Relaxed structures from a DFT study of the rock-salt TiN(001) / L12 Al3Sc(111) junction

They can include metastable forms and reference structures, such as a clean host or a free molecule. Learned potentials proposed many of the starting structures, and made any amorphous part.

The stack (Al45N50Sc15Ti50), relaxed in r2SCAN under constraints:
160
Lattice="5.8823 0 0 -2.9411 14.9891 0 0 0 34" pbc="T T F"
N 0 0 6.5
N 2.941 0 6.5
Ti 1.471 1.499 6.5
Ti 4.412 1.499 6.5
N 0 2.998 6.5
N 2.941 2.998 6.5
Ti 1.471 4.497 6.5
Ti 4.412 4.497 6.5
N 0 5.996 6.5
N 2.941 5.996 6.5
Ti -1.471 7.495 6.5
Ti 1.471 7.495 6.5
N 0 8.993 6.5
N 2.941 8.993 6.5
Ti -1.471 10.492 6.5
Ti 1.471 10.492 6.5
N 0 11.991 6.5
N 2.941 11.991 6.5
Ti -1.471 13.49 6.5
Ti 1.471 13.49 6.5
Ti 0 0 8.623
Ti 2.941 0 8.623
N 1.471 1.499 8.623
N 4.412 1.499 8.623
Ti 0 2.998 8.623
Ti 2.941 2.998 8.623
N 1.471 4.497 8.623
N 4.412 4.497 8.623
Ti 0 5.996 8.623
Ti 2.941 5.996 8.623
N -1.471 7.495 8.623
N 1.471 7.495 8.623
Ti 0 8.993 8.623
Ti 2.941 8.993 8.623
N -1.471 10.492 8.623
N 1.471 10.492 8.623
Ti 0 11.991 8.623
Ti 2.941 11.991 8.623
N -1.471 13.49 8.623
N 1.471 13.49 8.623
N 0 -0.001 10.734
N 2.941 -0.001 10.729
Ti 1.47 1.501 10.745
Ti 4.412 1.501 10.744
N 0 11.988 10.739
Ti -1.473 13.485 10.745
Ti 1.473 13.486 10.745
N 0 3 10.752
N 2.941 2.999 10.754
Ti 1.472 4.497 10.752
Ti 4.411 4.498 10.751
N 0 5.998 10.755
N 2.941 5.998 10.752
Ti -1.47 7.499 10.758
Ti 1.47 7.499 10.759
N 0 8.995 10.767
N 2.941 8.993 10.765
Ti -1.472 10.489 10.755
Ti 1.473 10.49 10.756
N 2.941 11.987 10.753
Ti 2.941 0.008 12.842
Ti 0 0.004 12.867
N 1.473 1.495 12.864
N 4.41 1.495 12.864
Ti 0 2.981 12.894
Ti 2.941 2.99 12.904
N 1.473 4.488 12.864
N 4.41 4.488 12.864
Ti 0.001 5.987 12.905
Ti 2.942 6.003 12.896
N -1.468 7.503 12.875
N 1.468 7.503 12.875
Ti 0 9 12.934
Ti 2.941 9.013 12.925
N -1.471 10.497 12.899
N 1.47 10.497 12.9
Ti 0 11.983 12.863
Ti 2.941 11.989 12.909
N -1.474 13.488 12.86
N 1.473 13.488 12.859
N 2.941 0.003 14.917
Ti 1.493 4.479 14.926
Ti 4.39 4.48 14.926
Ti 1.47 7.478 14.947
Ti 4.413 7.478 14.947
N -0.001 12 14.926
Ti -1.435 13.517 14.924
Ti 1.433 13.519 14.926
Ti 1.478 1.469 14.955
Ti 4.404 1.469 14.955
N 0 2.981 15.021
N 0.001 5.944 15.004
N 2.942 6.003 15.005
Ti -1.457 10.533 15.011
Ti 1.456 10.534 15.01
N 2.941 14.978 14.968
N 2.941 2.991 15.086
N 0 8.974 15.098
N 2.941 9.015 15.051
N 2.941 12.062 15.08
Al 0.01 5.807 16.989
Al -0.001 3.024 17.09
Al 2.954 6.107 17.078
Al 2.939 8.84 17.088
Sc 2.939 3.181 17.394
Sc -0.004 8.599 17.41
Sc 2.938 13.238 17.543
Al -0.002 13.353 17.596
Al 1.466 0.732 17.71
Al 4.41 0.73 17.71
Al -1.359 10.957 17.824
Al 1.352 10.958 17.824
Al 2.935 4.996 19.762
Al -1.465 7.469 19.809
Al 1.451 7.469 19.811
Al 1.459 2.522 19.873
Al 4.413 2.522 19.873
Sc -0.006 4.98 19.851
Al 2.937 14.985 19.943
Sc 2.938 0.032 20.048
Al -0.004 9.961 19.994
Sc 2.936 9.958 19.974
Al -1.478 12.526 19.997
Al 1.468 12.525 19.996
Al -0.007 6.675 22.238
Sc 2.935 6.659 22.216
Sc -0.007 1.693 22.261
Al 2.935 1.72 22.3
Al 1.469 4.185 22.263
Al 4.4 4.185 22.263
Al -1.47 9.144 22.296
Al 1.458 9.145 22.296
Sc -0.006 11.667 22.306
Al 2.935 11.662 22.314
Al -1.481 14.176 22.336
Al 1.47 14.176 22.336
Al 1.463 0.848 24.656
Al 4.404 0.848 24.656
Al -0.008 3.346 24.656
Sc 2.933 3.346 24.656
Al 1.463 5.844 24.656
Al 4.404 5.844 24.656
Sc -0.008 8.343 24.656
Al 2.933 8.343 24.656
Al -1.478 10.841 24.656
Al 1.463 10.841 24.656
Al -0.008 13.339 24.656
Sc 2.933 13.339 24.656
Sc 2.933 0.016 27.008
Al 5.875 0.016 27.008
Al 1.463 2.515 27.008
Al 4.404 2.515 27.008
Sc -0.008 5.013 27.008
Al 2.933 5.013 27.008
Al 1.463 7.511 27.008
Al 4.404 7.511 27.008
Al -0.008 10.009 27.008
Sc 2.933 10.009 27.008
Al -1.478 12.507 27.008
Al 1.463 12.507 27.008

The stack (Al45N50Sc15Ti50), relaxed in r2SCAN under constraints:
160
Lattice="5.8823 0 0 -2.9411 14.9891 0 0 0 34" pbc="T T F"
N 0 0 6.5
N 2.941 0 6.5
Ti 1.471 1.499 6.5
Ti 4.412 1.499 6.5
N 0 2.998 6.5
N 2.941 2.998 6.5
Ti 1.471 4.497 6.5
Ti 4.412 4.497 6.5
N 0 5.996 6.5
N 2.941 5.996 6.5
Ti -1.471 7.495 6.5
Ti 1.471 7.495 6.5
N 0 8.993 6.5
N 2.941 8.993 6.5
Ti -1.471 10.492 6.5
Ti 1.471 10.492 6.5
N 0 11.991 6.5
N 2.941 11.991 6.5
Ti -1.471 13.49 6.5
Ti 1.471 13.49 6.5
Ti 0 0 8.623
Ti 2.941 0 8.623
N 1.471 1.499 8.623
N 4.412 1.499 8.623
Ti 0 2.998 8.623
Ti 2.941 2.998 8.623
N 1.471 4.497 8.623
N 4.412 4.497 8.623
Ti 0 5.996 8.623
Ti 2.941 5.996 8.623
N -1.471 7.495 8.623
N 1.471 7.495 8.623
Ti 0 8.993 8.623
Ti 2.941 8.993 8.623
N -1.471 10.492 8.623
N 1.471 10.492 8.623
Ti 0 11.991 8.623
Ti 2.941 11.991 8.623
N -1.471 13.49 8.623
N 1.471 13.49 8.623
N 0 0.003 10.732
N 2.941 0.004 10.728
N 0 8.991 10.734
N 2.941 8.991 10.738
Ti -1.47 13.487 10.742
Ti 1.47 13.487 10.742
Ti 1.47 1.511 10.753
Ti 4.412 1.511 10.753
N 0 3.003 10.77
N 2.941 3.002 10.769
Ti 1.472 4.495 10.766
Ti 4.41 4.495 10.764
N 0 5.992 10.75
N 2.941 5.992 10.765
Ti 1.472 7.489 10.754
Ti 4.41 7.488 10.754
Ti -1.47 10.493 10.75
Ti 1.47 10.493 10.75
N 0 11.991 10.752
N 2.941 11.991 10.752
Ti 2.941 0.002 12.845
N 1.469 1.506 12.866
N 4.414 1.506 12.866
Ti 0 3.004 12.943
Ti 2.941 3.007 12.942
N 1.473 4.496 12.923
N 4.41 4.496 12.922
Ti 0 5.98 12.89
Ti 2.941 5.987 12.933
N 1.474 7.492 12.873
N 4.409 7.492 12.873
Ti 0 9.008 12.856
Ti 2.941 9.005 12.875
N -1.469 10.497 12.87
N 1.469 10.497 12.87
Ti 0 11.988 12.903
Ti 2.941 11.986 12.901
N -1.469 13.485 12.852
N 1.469 13.485 12.852
Ti -2.941 14.987 12.854
Ti 1.47 1.426 14.937
Ti 4.412 1.426 14.937
N 0 5.992 14.949
Ti -1.436 7.532 14.941
Ti 1.435 7.533 14.942
N 0 9.011 14.933
Ti -1.461 13.524 14.922
Ti 1.461 13.525 14.922
N 0 14.983 14.902
N 2.941 14.957 14.932
Ti 1.461 4.519 15.044
Ti 4.423 4.517 15.045
N 2.941 9.002 14.959
Ti -1.464 10.48 14.959
Ti 1.465 10.48 14.958
N 0 2.942 15.115
N 2.941 2.984 15.101
N 2.941 6.066 15.106
N 0 12.01 15.091
N 2.941 12.003 15.052
Al 2.942 12.127 17.108
Al 2.943 2.553 17.172
Sc 0 12.198 17.416
Sc 0 2.447 17.463
Sc 2.941 7.121 17.545
Al -1.423 14.862 17.535
Al 1.422 14.864 17.536
Al 0.001 7.267 17.607
Al -1.482 9.676 17.697
Al 1.481 9.674 17.697
Al 1.374 4.825 17.853
Al 4.508 4.824 17.853
Al -0.001 13.938 19.848
Al 1.468 1.428 19.917
Al 4.412 1.427 19.916
Al 2.94 8.921 19.946
Al -1.477 11.44 19.902
Al 1.475 11.44 19.901
Sc 2.94 13.923 19.892
Al 0 3.897 20.024
Sc 2.941 3.899 20.026
Al 1.467 6.454 20.007
Al 4.413 6.454 20.006
Sc 0 8.96 20.061
Al -0.002 0.609 22.289
Sc 2.939 0.598 22.287
Al 1.464 3.094 22.347
Al 4.414 3.094 22.347
Sc -0.002 5.608 22.335
Al 2.939 5.608 22.348
Al -0.002 10.641 22.326
Sc 2.939 10.611 22.296
Al -1.473 13.109 22.301
Al 1.47 13.109 22.302
Al -1.475 8.114 22.361
Al 1.472 8.114 22.362
Sc -0.004 2.28 24.695
Al 2.937 2.28 24.695
Al 1.467 4.779 24.695
Al 4.408 4.779 24.695
Al -0.004 7.277 24.695
Sc 2.937 7.277 24.695
Al -1.474 9.775 24.695
Al 1.467 9.775 24.695
Sc -0.004 12.273 24.695
Al 2.937 12.273 24.695
Al -1.474 14.771 24.695
Al 1.467 14.771 24.695
Al 1.467 1.449 27.047
Al 4.408 1.449 27.047
Al -0.004 3.947 27.047
Sc 2.937 3.947 27.047
Al 1.467 6.445 27.047
Al 4.408 6.445 27.047
Sc -0.004 8.943 27.047
Al 2.937 8.943 27.047
Al -1.474 11.442 27.047
Al 1.467 11.442 27.047
Al -0.004 13.94 27.047
Sc 2.937 13.94 27.047

The stack (Al45N50Sc15Ti50), relaxed in r2SCAN under constraints:
160
Lattice="5.8823 0 0 -2.9411 14.9891 0 0 0 34" pbc="T T F"
N 0 0 6.5
N 2.941 0 6.5
Ti 1.471 1.499 6.5
Ti 4.412 1.499 6.5
N 0 2.998 6.5
N 2.941 2.998 6.5
Ti 1.471 4.497 6.5
Ti 4.412 4.497 6.5
N 0 5.996 6.5
N 2.941 5.996 6.5
Ti -1.471 7.495 6.5
Ti 1.471 7.495 6.5
N 0 8.993 6.5
N 2.941 8.993 6.5
Ti -1.471 10.492 6.5
Ti 1.471 10.492 6.5
N 0 11.991 6.5
N 2.941 11.991 6.5
Ti -1.471 13.49 6.5
Ti 1.471 13.49 6.5
Ti 0 0 8.623
Ti 2.941 0 8.623
N 1.471 1.499 8.623
N 4.412 1.499 8.623
Ti 0 2.998 8.623
Ti 2.941 2.998 8.623
N 1.471 4.497 8.623
N 4.412 4.497 8.623
Ti 0 5.996 8.623
Ti 2.941 5.996 8.623
N -1.471 7.495 8.623
N 1.471 7.495 8.623
Ti 0 8.993 8.623
Ti 2.941 8.993 8.623
N -1.471 10.492 8.623
N 1.471 10.492 8.623
Ti 0 11.991 8.623
Ti 2.941 11.991 8.623
N -1.471 13.49 8.623
N 1.471 13.49 8.623
N 0 5.993 10.734
N 2.941 5.992 10.737
Ti -1.47 7.495 10.749
Ti 1.471 7.495 10.749
Ti -1.47 10.489 10.742
Ti 1.47 10.49 10.742
N 0 11.995 10.728
N 2.941 11.994 10.732
N 0 0.006 10.771
N 2.941 0.005 10.77
Ti 1.473 1.498 10.766
Ti 4.41 1.497 10.764
N 0 2.994 10.752
N 2.941 2.993 10.767
Ti 1.472 4.49 10.753
Ti 4.41 4.489 10.753
N 0 8.993 10.752
N 2.941 8.993 10.751
Ti -1.471 13.502 10.754
Ti 1.471 13.502 10.753
Ti 0 11.992 12.844
Ti 0 0.006 12.945
Ti 2.941 0.009 12.943
N 1.473 1.498 12.926
N 4.41 1.498 12.926
Ti 0 2.982 12.893
Ti 2.942 2.99 12.939
N 1.474 4.493 12.873
N 4.409 4.493 12.873
Ti 0 6.009 12.855
Ti 2.941 6.007 12.873
N -1.469 7.499 12.867
N 1.469 7.499 12.867
Ti 0 8.99 12.902
Ti 2.941 8.988 12.899
N -1.469 10.487 12.851
N 1.469 10.487 12.852
Ti 2.941 11.989 12.854
N -1.472 13.497 12.866
N 1.473 13.497 12.866
Ti 1.435 4.54 14.943
Ti 4.447 4.539 14.942
N 0 6.013 14.933
Ti -1.461 10.523 14.922
Ti 1.461 10.524 14.922
N 0 11.983 14.902
N 2.941 11.957 14.933
Ti -1.469 13.416 14.937
Ti 1.47 13.415 14.937
N 0 2.994 14.951
N 2.941 6.007 14.953
Ti -1.464 7.483 14.955
Ti 1.465 7.483 14.955
Ti 1.461 1.519 15.051
Ti 4.423 1.517 15.052
N 2.942 3.072 15.115
N 0 9.01 15.089
N 2.941 9.004 15.051
N 2.942 14.931 15.116
N 0.001 14.974 15.102
Al 2.943 9.106 17.11
Al 0.002 14.515 17.183
Sc 0 9.18 17.414
Sc 2.94 4.076 17.525
Al -1.42 11.845 17.534
Al 1.417 11.849 17.534
Sc 2.941 14.413 17.463
Al 0.001 4.237 17.601
Al 1.48 6.64 17.682
Al 4.401 6.642 17.682
Al 1.371 1.796 17.858
Al 4.51 1.795 17.858
Al -0.001 10.912 19.847
Al 2.94 5.894 19.932
Al -1.479 8.412 19.892
Al 1.477 8.412 19.892
Sc 2.94 10.895 19.884
Al -1.471 13.39 19.914
Al 1.469 13.39 19.914
Al 0 0.87 20.026
Sc 2.941 0.873 20.027
Al 1.468 3.43 20.001
Al 4.412 3.431 20.001
Sc 0 5.936 20.055
Al 1.465 0.068 22.345
Al 4.414 0.068 22.345
Sc -0.002 2.582 22.332
Al 2.939 2.583 22.345
Al -0.002 7.614 22.321
Sc 2.939 7.584 22.288
Al -1.473 10.082 22.296
Al 1.47 10.082 22.296
Sc -0.002 12.561 22.284
Al 2.939 12.57 22.285
Al 1.472 5.087 22.356
Al 4.407 5.088 22.356
Al 1.467 1.752 24.691
Al 4.408 1.752 24.691
Al -0.003 4.25 24.691
Sc 2.938 4.25 24.691
Al 1.467 6.748 24.691
Al 4.408 6.748 24.691
Sc -0.003 9.246 24.691
Al 2.938 9.246 24.691
Al -1.474 11.745 24.691
Al 1.467 11.745 24.691
Al -0.003 14.243 24.691
Sc 2.938 14.243 24.691
Al -0.003 0.92 27.043
Sc 2.938 0.92 27.043
Al 1.467 3.418 27.043
Al 4.408 3.418 27.043
Sc -0.003 5.917 27.043
Al 2.938 5.917 27.043
Al -1.474 8.415 27.043
Al 1.467 8.415 27.043
Al -0.003 10.913 27.043
Sc 2.938 10.913 27.043
Al -1.474 13.411 27.043
Al 1.467 13.411 27.043

The stack (Al45N50Sc15Ti50), relaxed in r2SCAN under constraints:
160
Lattice="5.8823 0 0 -2.9411 14.9891 0 0 0 34" pbc="T T F"
N 0 0 6.5
N 2.941 0 6.5
Ti 1.471 1.499 6.5
Ti 4.412 1.499 6.5
N 0 2.998 6.5
N 2.941 2.998 6.5
Ti 1.471 4.497 6.5
Ti 4.412 4.497 6.5
N 0 5.996 6.5
N 2.941 5.996 6.5
Ti -1.471 7.495 6.5
Ti 1.471 7.495 6.5
N 0 8.993 6.5
N 2.941 8.993 6.5
Ti -1.471 10.492 6.5
Ti 1.471 10.492 6.5
N 0 11.991 6.5
N 2.941 11.991 6.5
Ti -1.471 13.49 6.5
Ti 1.471 13.49 6.5
Ti 0 0 8.623
Ti 2.941 0 8.623
N 1.471 1.499 8.623
N 4.412 1.499 8.623
Ti 0 2.998 8.623
Ti 2.941 2.998 8.623
N 1.471 4.497 8.623
N 4.412 4.497 8.623
Ti 0 5.996 8.623
Ti 2.941 5.996 8.623
N -1.471 7.495 8.623
N 1.471 7.495 8.623
Ti 0 8.993 8.623
Ti 2.941 8.993 8.623
N -1.471 10.492 8.623
N 1.471 10.492 8.623
Ti 0 11.991 8.623
Ti 2.941 11.991 8.623
N -1.471 13.49 8.623
N 1.471 13.49 8.623
Ti 1.47 1.502 10.742
Ti 4.412 1.502 10.742
Ti 1.471 4.497 10.749
Ti 4.412 4.496 10.749
N 0 5.999 10.734
N 2.942 5.999 10.737
N -2.941 14.985 10.728
N 0 14.986 10.732
N 0 2.998 10.751
N 2.941 2.999 10.751
Ti -1.472 7.502 10.753
Ti 1.472 7.502 10.753
N 0 8.997 10.752
N 2.941 8.998 10.767
Ti -1.472 10.494 10.765
Ti 1.473 10.494 10.764
N 0 11.986 10.771
N 2.941 11.987 10.77
Ti -1.469 13.478 10.754
Ti 1.47 13.478 10.753
Ti 0.001 -0.001 12.844
Ti 2.942 0.003 12.854
N 1.469 1.504 12.851
N 4.414 1.504 12.851
Ti 0.001 3.001 12.901
Ti 2.942 3.003 12.898
N 1.47 4.493 12.867
N 4.414 4.493 12.867
Ti 0.001 5.983 12.855
Ti 2.942 5.985 12.872
N 1.474 7.499 12.873
N 4.409 7.499 12.872
Ti 0.001 9.01 12.893
Ti 2.941 9.002 12.939
N -1.472 10.494 12.926
N 1.473 10.494 12.925
Ti 0 11.985 12.945
Ti 2.942 11.983 12.943
N -1.468 13.484 12.866
N 1.469 13.484 12.866
N 0.001 0.008 14.901
N 2.942 0.035 14.932
Ti 1.462 1.469 14.922
Ti 4.422 1.468 14.921
N 0.001 5.978 14.932
Ti -1.434 7.45 14.942
Ti 1.436 7.452 14.941
Ti -1.471 13.565 14.936
Ti 1.472 13.565 14.937
N 2.942 2.988 15.05
Ti 1.466 4.509 14.954
Ti 4.418 4.509 14.954
N 2.942 5.984 14.951
N 0.001 8.998 14.951
N 0.001 2.982 15.088
N 2.942 8.918 15.115
Ti -1.461 10.472 15.051
Ti 1.46 10.475 15.052
N 2.942 12.007 15.101
N 0 12.05 15.116
Al 2.94 2.888 17.109
Al 2.94 12.469 17.184
Sc 0 2.814 17.414
Al 1.419 0.148 17.534
Al 4.465 0.146 17.536
Sc 2.942 7.922 17.523
Sc 0 12.571 17.464
Al -0.001 7.758 17.601
Al 1.48 5.354 17.68
Al 4.402 5.355 17.68
Al -1.372 10.2 17.859
Al 1.373 10.201 17.858
Al 0.002 1.083 19.847
Sc 2.943 1.099 19.884
Al 1.48 3.583 19.891
Al 4.406 3.583 19.89
Al 2.943 6.101 19.93
Al -1.47 13.594 19.914
Al 1.474 13.594 19.914
Al -1.468 8.564 20.001
Al 1.471 8.564 20
Al 0.001 11.126 20.026
Sc 2.942 11.121 20.027
Sc 0.001 6.059 20.054
Al 1.475 1.913 22.295
Al 4.414 1.913 22.295
Al 0.004 4.381 22.32
Sc 2.945 4.412 22.287
Sc 0.004 9.412 22.33
Al 2.945 9.412 22.344
Al -1.462 11.927 22.344
Al 1.47 11.927 22.344
Al 0.004 14.414 22.284
Sc 2.945 14.423 22.283
Al 1.478 6.907 22.354
Al 4.412 6.908 22.355
Al 1.477 0.251 24.688
Al 4.418 0.251 24.688
Sc 0.007 2.749 24.688
Al 2.948 2.749 24.688
Al 1.477 5.247 24.688
Al 4.418 5.247 24.688
Al 0.007 7.745 24.688
Sc 2.948 7.745 24.688
Al -1.464 10.244 24.688
Al 1.477 10.244 24.688
Sc 0.007 12.742 24.688
Al 2.948 12.742 24.688
Al 0.007 1.082 27.041
Sc 2.948 1.082 27.041
Al 1.477 3.581 27.041
Al 4.418 3.581 27.041
Sc 0.007 6.079 27.041
Al 2.948 6.079 27.041
Al -1.464 8.577 27.041
Al 1.477 8.577 27.041
Al 0.007 11.075 27.041
Sc 2.948 11.075 27.041
Al -1.464 13.573 27.041
Al 1.477 13.573 27.041

The stack (Al42N50Sc14Ti50), relaxed in r2SCAN under constraints:
156
Lattice="5.8823 0 0 -2.9411 14.9891 0 0 0 34" pbc="T T F"
N 0 0 6.5
N 2.941 0 6.5
Ti 1.471 1.499 6.5
Ti 4.412 1.499 6.5
N 0 2.998 6.5
N 2.941 2.998 6.5
Ti 1.471 4.497 6.5
Ti 4.412 4.497 6.5
N 0 5.996 6.5
N 2.941 5.996 6.5
Ti -1.471 7.495 6.5
Ti 1.471 7.495 6.5
N 0 8.993 6.5
N 2.941 8.993 6.5
Ti -1.471 10.492 6.5
Ti 1.471 10.492 6.5
N 0 11.991 6.5
N 2.941 11.991 6.5
Ti -1.471 13.49 6.5
Ti 1.471 13.49 6.5
Ti 0 0 8.623
Ti 2.941 0 8.623
N 1.471 1.499 8.623
N 4.412 1.499 8.623
Ti 0 2.998 8.623
Ti 2.941 2.998 8.623
N 1.471 4.497 8.623
N 4.412 4.497 8.623
Ti 0 5.996 8.623
Ti 2.941 5.996 8.623
N -1.471 7.495 8.623
N 1.471 7.495 8.623
Ti 0 8.993 8.623
Ti 2.941 8.993 8.623
N -1.471 10.492 8.623
N 1.471 10.492 8.623
Ti 0 11.991 8.623
Ti 2.941 11.991 8.623
N -1.471 13.49 8.623
N 1.471 13.49 8.623
Ti 1.472 1.486 10.744
Ti 4.411 1.486 10.743
N 0.001 2.992 10.74
N 2.942 2.993 10.743
Ti 1.471 4.494 10.721
Ti 4.412 4.494 10.722
N 0 5.996 10.74
N 2.941 5.997 10.737
Ti -1.469 7.503 10.742
Ti 1.471 7.504 10.742
N 0 11.989 10.749
N 2.941 11.99 10.749
N 0 8.999 10.756
N 2.941 8.998 10.759
Ti -1.471 10.494 10.771
Ti 1.472 10.494 10.77
Ti -1.471 13.486 10.772
Ti 1.472 13.486 10.773
N 0.001 14.981 10.756
N 2.942 14.982 10.761
N 1.471 4.492 12.831
N 4.413 4.492 12.831
N 1.473 1.487 12.858
N 4.41 1.487 12.858
Ti 0.001 2.981 12.856
Ti 2.942 2.985 12.884
Ti 0.001 5.999 12.878
Ti 2.942 6.004 12.851
N -1.467 7.5 12.852
N 1.469 7.5 12.852
Ti 0.001 9.001 12.904
Ti 2.942 8.993 12.913
N -1.471 10.494 12.903
N 1.472 10.494 12.903
Ti 0.001 11.989 12.881
Ti 2.942 11.99 12.871
N -1.471 13.484 12.903
N 1.472 13.484 12.902
Ti -2.94 14.985 12.919
Ti 0.001 14.975 12.907
Ti 1.501 1.501 14.921
Ti 4.383 1.501 14.923
N 0.002 2.96 14.901
Ti 1.476 4.49 14.91
Ti 4.41 4.49 14.91
N 2.943 6.025 14.892
Ti -1.444 7.487 14.906
Ti 1.448 7.487 14.905
Ti -1.472 10.544 14.945
Ti 1.474 10.545 14.945
Ti -1.47 13.429 14.947
Ti 1.473 13.431 14.946
N 2.943 3.001 15.015
N 0.002 5.986 14.99
N 0.002 9.03 15.049
N 0.001 14.945 15.043
N 2.942 8.986 15.118
N 0.001 11.987 15.062
N 2.942 11.986 15.062
N -2.94 14.983 15.11
Al 0.004 3.071 16.88
Al 2.943 5.932 16.875
Al 2.946 0.17 17.084
Al 0.003 0.277 17.078
Al 2.946 8.695 17.085
Al 0.003 8.834 17.074
Sc 0.002 5.85 17.193
Sc 2.947 3.164 17.259
Sc 0.013 11.977 19.338
Al -1.491 14.427 19.342
Al 1.514 14.427 19.341
Al -1.512 9.553 19.35
Al 1.536 9.552 19.351
Al 2.954 11.959 19.393
Sc 0.013 2.001 19.511
Al 1.421 4.56 19.451
Al 4.48 4.557 19.451
Sc 2.954 7.003 19.522
Al 2.953 1.736 19.607
Al 0.011 7.098 19.601
Al 1.478 1.137 21.842
Al 4.431 1.137 21.843
Al 0.012 3.698 21.814
Sc 2.952 3.663 21.792
Sc 0.013 8.72 21.827
Al 2.955 8.703 21.831
Al -1.466 11.183 21.786
Al 1.493 11.183 21.784
Sc 2.954 13.646 21.812
Al 0.013 13.664 21.785
Al 1.467 6.178 21.853
Al 4.44 6.178 21.852
Al 0.013 0.33 24.193
Sc 2.954 0.33 24.193
Al 1.483 2.829 24.193
Al 4.424 2.829 24.193
Sc 0.013 5.327 24.193
Al 2.954 5.327 24.193
Al -1.458 7.825 24.193
Al 1.483 7.825 24.193
Al 0.013 10.323 24.193
Sc 2.954 10.323 24.193
Al -1.458 12.821 24.193
Al 1.483 12.821 24.193
Sc 0.013 1.997 26.545
Al 2.954 1.997 26.545
Al 1.483 4.495 26.545
Al 4.424 4.495 26.545
Al 0.013 6.993 26.545
Sc 2.954 6.993 26.545
Al -1.458 9.491 26.545
Al 1.483 9.492 26.545
Sc 0.013 11.99 26.545
Al 2.954 11.99 26.545
Al -1.458 14.488 26.545
Al 1.483 14.488 26.545

The stack (Al42N50Sc14Ti50), relaxed in r2SCAN under constraints:
156
Lattice="5.8823 0 0 -2.9411 14.9891 0 0 0 34" pbc="T T F"
N 0 0 6.5
N 2.941 0 6.5
Ti 1.471 1.499 6.5
Ti 4.412 1.499 6.5
N 0 2.998 6.5
N 2.941 2.998 6.5
Ti 1.471 4.497 6.5
Ti 4.412 4.497 6.5
N 0 5.996 6.5
N 2.941 5.996 6.5
Ti -1.471 7.495 6.5
Ti 1.471 7.495 6.5
N 0 8.993 6.5
N 2.941 8.993 6.5
Ti -1.471 10.492 6.5
Ti 1.471 10.492 6.5
N 0 11.991 6.5
N 2.941 11.991 6.5
Ti -1.471 13.49 6.5
Ti 1.471 13.49 6.5
Ti 0 0 8.623
Ti 2.941 0 8.623
N 1.471 1.499 8.623
N 4.412 1.499 8.623
Ti 0 2.998 8.623
Ti 2.941 2.998 8.623
N 1.471 4.497 8.623
N 4.412 4.497 8.623
Ti 0 5.996 8.623
Ti 2.941 5.996 8.623
N -1.471 7.495 8.623
N 1.471 7.495 8.623
Ti 0 8.993 8.623
Ti 2.941 8.993 8.623
N -1.471 10.492 8.623
N 1.471 10.492 8.623
Ti 0 11.991 8.623
Ti 2.941 11.991 8.623
N -1.471 13.49 8.623
N 1.471 13.49 8.623
N 0 3 10.739
N 0 5.996 10.739
Ti 1.472 7.494 10.745
Ti 4.409 7.494 10.744
N 0 8.99 10.747
Ti -1.469 10.489 10.737
Ti 1.47 10.489 10.736
N 0 11.99 10.75
N 2.941 11.991 10.748
Ti -1.468 13.492 10.736
Ti 1.468 13.493 10.737
N 0 0.001 10.753
N 2.941 0.002 10.753
Ti 1.473 1.5 10.761
Ti 4.409 1.501 10.761
N 2.941 2.999 10.755
Ti 1.475 4.497 10.761
Ti 4.408 4.497 10.762
N 2.941 5.996 10.755
N 2.941 8.992 10.755
Ti 2.941 0.006 12.896
N 1.47 1.505 12.875
N 4.412 1.506 12.875
Ti 0 3.006 12.853
Ti 2.941 3.006 12.903
N 1.474 4.499 12.878
N 4.408 4.499 12.878
Ti 0 5.992 12.854
Ti 2.941 6.003 12.907
N 1.476 7.49 12.879
N 4.406 7.49 12.878
Ti 0 8.972 12.884
Ti 2.941 8.985 12.916
N -1.471 10.485 12.859
N 1.471 10.485 12.859
Ti 0 11.997 12.903
Ti 2.941 11.992 12.883
N -1.468 13.492 12.854
N 1.469 13.492 12.854
Ti 2.941 14.986 12.903
Ti 1.434 1.543 14.906
Ti 4.449 1.543 14.906
Ti 1.417 4.498 14.922
Ti 4.465 4.497 14.922
Ti -1.449 10.472 14.93
Ti 1.448 10.472 14.931
N 2.942 11.978 14.91
Ti -1.461 13.502 14.935
Ti 1.462 13.502 14.935
N 2.942 0.058 15
N 0 3.014 15.026
N 0 5.98 15.001
Ti -1.439 7.459 14.956
Ti 1.439 7.459 14.956
N 0 8.96 14.957
N 2.941 8.98 15.041
N 0 11.993 15.028
N 0 0.029 15.067
N 2.941 3.003 15.091
N 2.941 5.973 15.064
Al 2.94 12.01 16.867
Al 2.941 0.037 16.994
Al 0.002 9.02 17.026
Al 2.945 3.081 17.061
Al 2.944 5.861 17.055
Al 2.942 14.758 17.071
Sc 0 12.044 17.235
Sc 2.943 8.969 17.259
Sc 0.009 6.71 19.149
Al 1.424 4.088 19.211
Al 4.474 4.088 19.208
Al 0.009 1.578 19.253
Al -1.431 14.046 19.383
Al 1.445 14.044 19.385
Sc 2.95 1.599 19.467
Al 2.95 6.821 19.503
Al -1.401 9.218 19.604
Al 1.415 9.218 19.605
Sc 2.949 11.64 19.655
Al 0.008 11.657 19.887
Sc 2.951 4.925 21.738
Al 1.457 2.462 21.806
Al 4.444 2.462 21.806
Al 0.009 4.944 21.757
Al -1.441 7.411 21.828
Al 1.459 7.411 21.829
Sc -2.932 14.946 21.802
Al 0.009 14.922 21.833
Al 2.95 9.899 21.921
Sc 0.008 9.92 21.987
Al -1.477 12.465 21.969
Al 1.493 12.466 21.968
Al 1.481 0.78 24.241
Al 4.422 0.78 24.241
Sc 0.01 3.279 24.241
Al 2.951 3.279 24.241
Al 1.481 5.777 24.241
Al 4.422 5.777 24.241
Al 0.01 8.275 24.241
Sc 2.951 8.275 24.241
Al -1.46 10.773 24.241
Al 1.481 10.773 24.241
Sc 0.01 13.271 24.241
Al 2.951 13.271 24.241
Al 0.01 1.612 26.593
Sc 2.951 1.612 26.593
Al 1.481 4.11 26.593
Al 4.422 4.11 26.593
Sc 0.01 6.608 26.593
Al 2.951 6.608 26.593
Al -1.46 9.106 26.593
Al 1.481 9.106 26.593
Al 0.01 11.605 26.593
Sc 2.951 11.605 26.593
Al -1.46 14.103 26.593
Al 1.481 14.103 26.593
